Relaxed structures from a DFT study of interstitial H near the interface of SiO2 on Si(001) (model 2)

They can include metastable forms and reference structures, such as a clean host or a free molecule. Learned potentials proposed many of the starting structures, and made any amorphous part.

A periodic cell (H13O168Si334, charge -1), relaxed in HSE06:
515
Lattice="12.1738 12.1738 0 -12.1738 12.1738 0 0.0833 -0.0539 29.9199" pbc="T T T"
H -0.059 8.126 0.05
H -3.898 10.858 0.047
H -0.047 20.362 0.095
Si -3.09 19.144 0.239
Si -3.157 7.046 0.259
O -4.295 8.14 0.637
Si 7.029 10.753 0.556
Si 4.103 5.223 0.683
O 7.857 7.935 0.7
Si 4.078 17.436 0.686
Si -6.474 10.355 0.849
Si -11.24 12.569 0.84
Si 1.009 12.589 0.835
O -3.539 17.758 0.941
Si -2.15 3.072 1.104
O -3.697 5.745 1.061
O 3.845 6.767 1.095
Si -1.019 7.76 1.104
H -8.638 13.438 1.056
Si -2.14 15.185 1.094
O 3.839 18.975 1.098
Si -1.004 19.948 1.136
Si 0.014 4.104 1.239
O -10.146 11.414 1.185
O 2.12 11.44 1.176
H 3.533 13.411 1.169
Si -7.232 13.89 1.246
Si -0.001 16.272 1.233
Si -1.148 11.647 1.285
Si 10.898 11.661 1.288
Si 4.918 13.939 1.26
Si -4.965 8.928 1.939
O 2.992 9.089 1.914
Si 7.311 8.848 1.964
O 2.803 21.206 1.988
Si 6.153 12.227 2.238
Si -3.443 16.773 2.248
Si 1.124 2.332 2.308
Si -3.477 4.656 2.258
Si -6.147 12.136 2.302
Si 1.139 14.522 2.304
Si 3.532 7.634 2.438
Si -7.434 15.898 2.373
Si 4.73 15.946 2.389
Si -0.135 6.073 2.482
Si -1.168 9.655 2.485
Si -9.673 10.557 2.494
Si 2.536 10.556 2.483
Si -2.258 13.301 2.452
Si 9.906 13.366 2.491
Si -0.126 18.24 2.493
Si 3.521 19.818 2.461
Si -1.189 21.849 2.507
Si -6.594 7.988 3.536
Si 5.583 7.995 3.52
Si -5.444 16.437 3.539
Si -3.171 9.209 3.587
Si 9.021 9.195 3.643
Si 4.367 11.491 3.641
Si -4.268 12.8 3.592
Si 6.72 16.457 3.571
Si 2.953 2.991 3.692
Si 1.78 6.676 3.725
Si -7.897 11.516 3.714
Si 7.93 12.843 3.655
Si 2.952 15.184 3.696
Si 1.788 18.828 3.742
Si -1.91 5.468 3.843
Si 0.644 10.222 3.84
Si -1.909 17.631 3.838
Si -0.535 1.818 3.887
Si -0.542 13.978 3.855
Si 0.623 22.415 3.866
Si -6.079 6.127 4.936
Si 6.126 6.115 4.901
Si -2.556 7.379 5.031
Si -7.263 9.701 5.039
Si 4.938 9.704 5.034
Si -3.688 10.995 5.011
Si 8.482 11 5.036
Si -8.553 13.346 5.047
Si 3.672 13.338 4.984
Si -4.868 14.622 4.966
Si 7.295 14.654 5.006
Si 2.381 4.829 5.053
Si 0.037 12.107 5.126
Si 2.376 16.996 5.084
Si -2.546 19.525 5.057
Si -1.211 3.661 5.168
Si 1.213 8.43 5.184
Si -1.215 15.815 5.157
Si 1.206 20.601 5.182
Si 0.024 24.29 5.157
Si 4.283 5.473 6.308
Si -6.692 14.003 6.349
Si 4.274 17.639 6.34
Si -4.326 6.71 6.405
Si -0.694 7.889 6.432
Si 3.097 9.089 6.413
Si -5.481 10.36 6.399
Si 6.698 10.357 6.42
Si -1.852 11.537 6.399
Si 10.318 11.544 6.425
Si 1.881 12.736 6.417
Si 5.476 14.003 6.363
Si -3.081 15.195 6.417
Si 9.102 15.211 6.435
Si -4.328 18.872 6.411
Si -0.685 20.059 6.443
Si 3.084 21.261 6.423
Si 0.608 4.272 6.496
Si -10.326 12.755 6.469
Si 0.596 16.428 6.498
Si 3.676 7.265 7.746
Si -6.086 12.184 7.734
Si 6.085 12.184 7.746
Si -7.292 15.831 7.715
Si 4.87 15.825 7.735
Si 1.223 2.412 7.804
Si -3.679 4.882 7.765
Si -0.041 6.095 7.816
Si -4.905 8.536 7.766
Si 7.274 8.525 7.774
Si -1.247 9.731 7.779
Si -9.709 10.918 7.786
Si 2.473 10.919 7.772
Si -2.444 13.364 7.757
Si 9.724 13.374 7.774
Si 1.24 14.563 7.779
Si -3.68 17.038 7.76
Si -0.045 18.257 7.821
Si 3.663 19.44 7.761
Si -1.246 21.901 7.789
Si -0.611 1.785 9.138
Si 3.065 3.039 9.117
Si 1.826 6.714 9.118
Si -6.717 7.918 9.131
Si 5.458 7.913 9.132
Si -3.076 9.121 9.122
Si 9.101 9.116 9.13
Si 0.612 10.33 9.11
Si -7.889 11.573 9.116
Si 4.28 11.57 9.12
Si -4.261 12.755 9.105
Si 7.909 12.759 9.116
Si -0.601 13.944 9.118
Si 3.056 15.203 9.124
Si -5.492 16.423 9.124
Si 6.684 16.425 9.126
Si 1.819 18.882 9.127
Si 0.609 22.504 9.123
Si -1.861 5.463 9.155
Si -1.866 17.629 9.154
Si -1.243 3.606 10.471
Si 2.439 4.876 10.452
Si -6.08 6.102 10.472
Si 6.096 6.097 10.473
Si -2.454 7.32 10.485
Si 1.221 8.535 10.5
Si -7.31 9.759 10.484
Si 4.863 9.754 10.484
Si -3.655 10.946 10.485
Si 8.52 10.945 10.488
Si 0.013 12.128 10.506
Si -8.511 13.376 10.488
Si 3.658 13.372 10.494
Si -4.891 14.56 10.458
Si 7.281 14.566 10.465
Si -1.236 15.768 10.458
Si 2.432 17.044 10.457
Si -2.454 19.486 10.489
Si 1.216 20.705 10.508
Si 0.011 24.307 10.512
Si 0.598 4.252 11.78
Si 4.27 5.482 11.81
Si -4.269 6.732 11.845
Si -0.633 7.939 11.844
Si -5.486 10.37 11.834
Si 6.688 10.367 11.832
Si -3.062 15.128 11.803
Si 9.108 15.135 11.813
Si 0.593 16.42 11.782
Si 4.267 17.657 11.807
Si -4.268 18.901 11.848
Si -9.135 9.189 11.858
Si 3.038 9.186 11.858
Si -1.817 11.496 11.863
Si 10.356 11.5 11.868
Si -10.32 12.739 11.868
Si 1.85 12.733 11.87
Si -6.692 13.962 11.86
Si 5.478 13.964 11.86
Si -0.636 20.109 11.851
Si 1.245 2.443 13.124
Si -3.679 4.826 13.082
Si -0.053 6.071 13.118
Si 3.685 7.336 13.129
Si 1.242 14.612 13.126
Si -3.675 16.992 13.078
Si -0.056 18.24 13.122
Si 3.685 19.512 13.128
Si -4.828 8.604 13.207
Si 7.347 8.602 13.206
Si -2.468 13.303 13.197
Si 9.706 13.308 13.201
Si -7.271 15.83 13.162
Si 4.899 15.833 13.16
Si -1.195 9.719 13.314
Si -9.747 10.945 13.34
Si 2.426 10.941 13.34
Si -6.145 12.124 13.257
Si 6.027 12.124 13.251
Si -1.195 21.894 13.315
Si -0.577 1.794 14.431
Si -1.903 5.422 14.448
Si 1.798 6.74 14.364
Si -0.581 13.961 14.431
Si 1.799 18.915 14.361
Si 3.08 3.038 14.479
Si -6.66 7.961 14.496
Si 5.515 7.959 14.494
Si 3.078 15.211 14.477
Si -5.431 16.433 14.514
Si 6.736 16.441 14.512
Si -1.906 17.59 14.45
Si -4.304 12.685 14.585
Si 7.865 12.689 14.58
Si -3.042 9.164 14.688
Si 9.132 9.163 14.685
Si -7.912 11.5 14.743
Si 4.264 11.496 14.737
Si 0.599 10.342 14.757
Si 0.599 22.52 14.757
Si 2.543 4.982 15.665
Si 2.546 17.157 15.662
Si -1.203 3.596 15.758
Si -5.82 6.205 15.792
Si -2.775 7.11 15.845
Si -4.773 14.608 15.836
Si 7.394 14.615 15.829
Si -1.204 15.762 15.758
Si -5.816 18.375 15.788
Si -2.774 19.283 15.844
Si -8.514 13.463 15.945
Si 3.663 13.459 15.937
Si -0.022 0.15 15.998
Si 1.157 8.344 15.961
Si -0.023 12.318 15.998
Si 1.158 20.519 15.96
Si -7.316 9.566 16.104
Si 4.858 9.564 16.101
Si -3.685 10.98 16.142
Si 8.485 10.982 16.131
O -4.306 6.654 16.41
O -4.306 18.828 16.41
Si 0.612 4.482 16.924
Si 0.615 16.652 16.913
Si 4.229 6.033 16.992
Si 4.226 18.208 16.997
Si -0.693 7.281 17.106
Si -0.691 19.45 17.103
Si -2.066 12.44 17.228
Si 10.095 12.454 17.206
Si -6.612 14.162 17.175
Si 5.559 14.164 17.171
Si -2.821 14.765 17.166
Si 9.343 14.775 17.157
Si 3.211 8.212 17.272
Si -10.385 13.103 17.332
Si 1.794 13.097 17.32
Si 3.209 20.39 17.275
Si -5.427 9.962 17.529
Si 6.75 9.96 17.519
O -0.061 5.845 17.562
O -0.058 18.014 17.555
O -6.848 15.517 18.041
O 5.313 15.513 18.044
H -10.007 11.978 18.221
H 2.162 11.974 18.216
O -6.173 13.024 18.238
O 6.011 13.026 18.227
Si 1.468 3.023 18.499
O -0.844 8.054 18.517
Si 1.469 15.186 18.481
O -0.838 20.216 18.518
O -3.056 3.359 18.62
O -3.042 15.53 18.626
Si 4.285 4.412 18.665
Si 4.275 16.584 18.669
O 3 8.486 18.883
O 2.997 20.672 18.885
O 2.909 3.618 18.995
Si -6.153 11.613 19.006
Si 6.025 11.612 18.988
O 2.897 15.793 19.003
O 9.974 10.166 19.122
O -2.22 10.156 19.164
Si -4.887 8.408 19.345
Si 7.285 8.412 19.34
O -3.335 7.866 19.434
Si -1.663 11.655 19.388
Si 10.505 11.673 19.357
O -3.334 20.056 19.422
O -5.91 7.138 19.487
O 6.272 7.136 19.494
Si -1.91 20.821 19.533
Si -1.912 8.634 19.552
O -7.632 11.372 19.628
O 4.538 11.36 19.588
O 0.517 2.99 19.809
O -0.096 11.703 19.848
O 0.492 15.12 19.77
O -0.097 23.93 19.796
O 4.893 4.945 20.063
O 4.888 17.119 20.065
O -5.097 11.701 20.233
O 7.069 11.704 20.226
Si -3.255 15.374 20.227
Si 8.913 15.378 20.222
Si 2.955 8.311 20.493
H 7.055 9.234 20.549
O -4.266 14.151 20.501
O 7.906 14.153 20.504
Si 2.949 20.491 20.495
Si 5.403 6.361 20.641
H -5.116 9.227 20.556
O -2.518 12.237 20.634
O 9.651 12.23 20.615
Si 5.396 18.539 20.636
O -9.833 12.191 20.806
O 2.351 12.195 20.783
O -1.84 2.872 20.905
Si 3.674 11.263 20.944
O -1.84 15.039 20.921
O -3.9 4.496 20.965
O 4.095 7.261 20.992
O 1.464 7.892 20.956
O -1.175 8.635 20.977
Si -8.506 11.264 20.976
Si -4.042 12.636 21.01
Si 8.129 12.634 21.001
O -3.894 16.668 20.968
O 4.086 19.434 20.987
O 1.455 20.08 20.954
O -1.183 20.84 20.963
Si -11.419 12.123 21.135
Si -0.265 2.771 21.194
O -8.919 9.728 21.198
O 3.259 9.73 21.185
Si 0.776 12.114 21.162
Si -0.259 14.933 21.175
Si 0.049 7.905 21.743
Si 0.032 20.092 21.725
O 0.197 1.329 21.751
O 0.208 13.501 21.753
O -0.456 18.56 21.814
O -5.835 5.996 21.909
O -0.434 6.375 21.87
O -5.834 18.156 21.915
O -7.61 11.701 22.237
O 4.591 11.714 22.184
O 0.58 23.142 22.217
O 0.078 3.846 22.327
O 0.67 10.993 22.289
O 0.118 16.036 22.27
Si -4.8 16.954 22.296
Si 7.376 16.974 22.294
H 7.952 12.492 22.447
H -4.227 12.497 22.455
O -5.555 15.581 22.728
O 6.616 15.611 22.747
Si -0.157 17.463 22.945
Si -0.148 5.28 23.006
O 0.15 8.652 23.184
O 0.109 20.828 23.176
Si 0.002 22.412 23.516
O -3.879 5.243 23.559
Si 0.073 10.228 23.562
O -3.896 17.386 23.574
O 1.206 5.726 23.739
Si 4.634 12.176 23.725
O -7.151 13.732 23.744
O 4.998 13.742 23.706
O 1.173 17.937 23.703
O -1.446 10.758 23.768
O 10.663 10.755 23.76
Si -7.537 12.171 23.775
O -1.34 17.479 24.023
O -1.328 5.32 24.095
Si -5.993 14.792 24.075
Si 6.114 14.832 24.076
O -8.999 11.944 24.432
O 3.183 11.882 24.366
Si -2.745 4.825 24.647
O -6.439 11.373 24.631
O 5.733 11.393 24.59
Si -2.729 16.981 24.633
O -2.632 3.212 24.772
O 8.202 10.637 24.778
O -4.764 13.986 24.764
O 7.327 14.063 24.836
O -2.595 15.375 24.781
O 0.907 22.79 24.802
O 0.999 10.525 24.866
O -3.932 10.671 24.875
O 3.331 5.107 24.979
O 5.659 6.322 24.994
O -5.791 8.887 25.004
O 6.321 8.875 24.953
Si -2.395 11.11 25.035
Si 9.712 11.115 25.017
O 5.443 15.923 25.042
O 5.639 18.528 24.956
O -6.565 15.886 25.097
O 3.235 17.461 25.054
Si 1.758 5.325 25.188
O -2.43 12.728 25.222
O 9.646 12.731 25.209
Si 1.643 17.572 25.189
Si 6.724 10.387 25.347
Si -5.425 10.406 25.424
Si -9.829 11 25.437
Si -3.295 14.082 25.445
Si 4.824 5.037 25.525
Si 2.436 10.985 25.473
Si 8.826 14.111 25.453
Si 4.749 17.289 25.5
O 1.047 3.927 25.626
O 1.002 16.13 25.596
O -9.018 9.643 25.751
Si -6.142 7.607 25.902
Si 6.08 7.594 25.892
O 3.314 9.692 25.895
O -3.021 5.507 26.093
O -2.952 17.68 26.078
O 1.452 6.545 26.201
O -1.744 10.181 26.182
O 10.308 10.217 26.217
O 1.181 18.761 26.184
O -9.244 14.643 26.582
O 2.957 14.701 26.573
O -4.747 19.47 26.73
Si 1.377 2.86 26.8
O -4.868 7.236 26.82
O -10.039 11.77 26.845
O 2.281 11.83 26.837
O 0.515 13.724 26.839
Si 1.408 15.096 26.78
O 0.43 1.523 26.865
O -7.407 7.91 26.853
O 4.888 7.9 26.933
O -5.542 10.571 27.041
O 6.656 10.561 26.972
H -8.833 13.893 27.012
O -3.427 14.363 27.026
O 8.762 14.392 27.037
O 4.795 5.097 27.134
O 4.768 17.333 27.113
Si -8.551 8.99 27.168
H 3.647 14.815 27.231
Si -3.926 6.034 27.334
Si 3.763 8.984 27.292
Si -3.854 18.253 27.298
O -0.036 8.433 27.367
Si -0.866 9.827 27.477
O -0.235 20.644 27.486
Si 1.191 7.367 27.567
Si 1.018 19.581 27.57
Si -1.083 22.035 27.573
Si -11.284 12.361 27.692
Si 1.019 12.402 27.662
O 0.037 11.134 27.776
O 7.312 16.965 27.815
O -4.816 17.063 27.815
O 2.35 20.452 27.86
O -0.153 23.327 27.87
O 2.491 8.254 27.958
O -7.922 10.129 28.103
O 5.415 15.091 28.119
O 1.135 15.882 28.148
O 1.118 3.652 28.168
O -6.497 15.075 28.166
Si -6.333 16.672 28.198
Si 5.768 16.681 28.18
O 4.437 10.046 28.323
O -6.804 12.486 28.259
O 5.495 12.469 28.296
Si -6.486 10.871 28.388
Si 5.839 10.874 28.366
O -2.528 12.363 28.418
O 9.297 12.349 28.535
Si -3.221 13.821 28.522
O -2.981 18.821 28.544
O -3.059 6.594 28.584
Si 8.869 13.908 28.558
O 0.949 6.243 28.717
O -1.919 9.745 28.703
O 0.872 18.45 28.734
O -2.204 21.978 28.759
Si -6.229 13.767 29.077
Si 5.853 13.846 29.074
O -10.892 12.864 29.179
O 1.348 12.889 29.173
Si 1.315 4.756 29.309
O -4.626 13.623 29.283
O 7.447 13.99 29.311
Si 1.282 16.97 29.311
O -2.325 2.684 29.416
O -2.375 14.878 29.407
Si -2.458 11.098 29.465
Si 9.388 11.106 29.609
O -6.687 17.308 29.632
O 5.455 17.309 29.622
O 2.876 4.692 29.776
O 2.848 16.918 29.777
